Relaxed structures from a DFT study of the reaction HCOOH* → COOH* + H* on Mo(110) precovered with 2.7 CH2CHCH2 per nm²

They can include metastable forms and reference structures, such as a clean host or a free molecule. Learned potentials proposed many of the starting structures, and made any amorphous part.

A slab (C9H15Mo64), relaxed in rev-vdW-DF2 with the first 32 atoms held:
88
Lattice="10.9074 0 0 -3.6358 10.2836 0 0 0 22.5" pbc="T T F"
Mo 0 0 6
Mo 2.727 0 6
Mo 5.454 0 6
Mo 8.181 0 6
Mo -0.909 2.571 6
Mo 1.818 2.571 6
Mo 4.545 2.571 6
Mo 7.272 2.571 6
Mo -1.818 5.142 6
Mo 0.909 5.142 6
Mo 3.636 5.142 6
Mo 6.363 5.142 6
Mo -2.727 7.713 6
Mo 0 7.713 6
Mo 2.727 7.713 6
Mo 5.454 7.713 6
Mo 0.909 1.285 8.226
Mo 3.636 1.285 8.226
Mo 6.363 1.285 8.226
Mo 9.089 1.285 8.226
Mo 0 3.856 8.226
Mo 2.727 3.856 8.226
Mo 5.454 3.856 8.226
Mo 8.181 3.856 8.226
Mo -0.909 6.427 8.226
Mo 1.818 6.427 8.226
Mo 4.545 6.427 8.226
Mo 7.272 6.427 8.226
Mo -1.818 8.998 8.226
Mo 0.909 8.998 8.226
Mo 3.636 8.998 8.226
Mo 6.363 8.998 8.226
Mo 1.825 2.569 10.431
Mo 7.25 2.564 10.444
Mo 2.72 0.001 10.461
Mo 5.449 0.002 10.472
Mo -0.904 2.561 10.455
Mo 4.532 2.564 10.454
Mo 0.906 5.143 10.459
Mo 3.656 5.146 10.468
Mo 9.088 5.126 10.456
Mo 6.37 5.153 10.467
Mo 0.005 7.726 10.46
Mo 2.735 7.721 10.471
Mo 5.451 7.712 10.465
Mo 8.174 7.717 10.502
Mo -3.618 10.28 10.476
Mo 4.564 10.271 10.471
Mo 6.415 1.245 12.603
Mo 0.921 1.309 12.636
Mo 3.656 1.298 12.639
Mo 9.058 1.346 12.591
Mo 0.114 3.86 12.611
Mo 2.729 3.897 12.603
Mo 8.223 3.864 12.619
Mo 4.511 6.43 12.636
Mo 7.216 6.428 12.599
Mo 1.774 6.454 12.612
Mo 0.896 8.986 12.619
Mo 3.619 8.986 12.616
Mo 5.458 3.827 12.699
Mo -0.946 6.403 12.732
Mo -1.753 8.959 12.677
Mo 6.395 9.046 12.761
C 10.332 0.609 14.369
C 5.14 2.178 14.371
C 8.523 5.431 14.382
C 4.174 4.469 14.487
C 0.098 5.387 14.508
H 0.429 1.126 14.627
H 4.125 1.7 14.641
H 8.467 4.3 14.616
C 7.763 8.697 14.646
H 3.139 4.03 14.679
H 0.094 4.258 14.681
H -2.145 9.239 14.741
H 9.516 1.268 14.772
H 5.941 1.52 14.801
C 5.267 3.565 14.835
H 7.602 5.882 14.822
C -1.147 6.05 14.867
C 6.629 9.54 14.908
H 4.222 5.473 14.955
H 1.009 5.803 14.979
H 7.793 7.762 15.204
H 6.037 3.845 15.558
H -1.166 6.86 15.6
H 5.846 9.256 15.615
